Relaxed crystal structures

K2CaSc2S5 (R3m), relaxed in r2SCAN+rVV10:
{"group": "R3m", "cell": {"a": 3.869, "c": 53.23}, "sites": [["Sc", "3a", 0, 0, 0], ["S", "3a", 0, 0, 0.6934], ["Ca", "3a", 0, 0, 0.3982], ["S", "3a", 0, 0, 0.0911], ["K", "3a", 0, 0, 0.7974], ["S", "3a", 0, 0, 0.507], ["Sc", "3a", 0, 0, 0.1989], ["S", "3a", 0, 0, 0.8922], ["K", "3a", 0, 0, 0.5985], ["S", "3a", 0, 0, 0.3081]]}

K2CaSc2S5 (Cm), relaxed in r2SCAN+rVV10:
{"group": "Cm", "cell": {"a": 14.062, "b": 3.831, "c": 9.737, "beta": 121.12}, "sites": [["Ca", "2a", 0, 0, 0], ["Sc", "2a", 0.2061, 0, 0.8202], ["Sc", "2a", 0.5969, 0, 0.4091], ["K", "2a", 0.3966, 0, 0.6009], ["K", "2a", 0.8062, 0, 0.2331], ["S", "2a", 0.1698, 0, 0.3148], ["S", "2a", 0.4071, 0, 0.0988], ["S", "2a", 0.6151, 0, 0.903], ["S", "2a", 0.7781, 0, 0.7144], ["S", "2a", 0.0349, 0, 0.5262]]}

Na2CaSc2S5 (R3m), relaxed in r2SCAN+rVV10:
{"group": "R3m", "cell": {"a": 3.817, "c": 49.043}, "sites": [["Sc", "3a", 0, 0, 0], ["S", "3a", 0, 0, 0.6962], ["Ca", "3a", 0, 0, 0.4042], ["S", "3a", 0, 0, 0.1001], ["Na", "3a", 0, 0, 0.8012], ["S", "3a", 0, 0, 0.5075], ["Sc", "3a", 0, 0, 0.2018], ["S", "3a", 0, 0, 0.898], ["Na", "3a", 0, 0, 0.5994], ["S", "3a", 0, 0, 0.3057]]}

Na2MgSc2S5 (R3m), relaxed in r2SCAN+rVV10:
{"group": "R3m", "cell": {"a": 3.753, "c": 48.297}, "sites": [["Sc", "3a", 0, 0, 0], ["S", "3a", 0, 0, 0.6969], ["Mg", "3a", 0, 0, 0.4034], ["S", "3a", 0, 0, 0.093], ["Na", "3a", 0, 0, 0.7967], ["S", "3a", 0, 0, 0.5027], ["Sc", "3a", 0, 0, 0.1984], ["S", "3a", 0, 0, 0.8951], ["Na", "3a", 0, 0, 0.5984], ["S", "3a", 0, 0, 0.3043]]}

Cs2CaSc2S5 (R3m), relaxed in r2SCAN+rVV10:
{"group": "R3m", "cell": {"a": 3.901, "c": 57.587}, "sites": [["Sc", "3a", 0, 0, 0], ["S", "3a", 0, 0, 0.6912], ["Ca", "3a", 0, 0, 0.3929], ["S", "3a", 0, 0, 0.0836], ["Cs", "3a", 0, 0, 0.7933], ["S", "3a", 0, 0, 0.5066], ["Sc", "3a", 0, 0, 0.1963], ["S", "3a", 0, 0, 0.8874], ["Cs", "3a", 0, 0, 0.597], ["S", "3a", 0, 0, 0.3103]]}
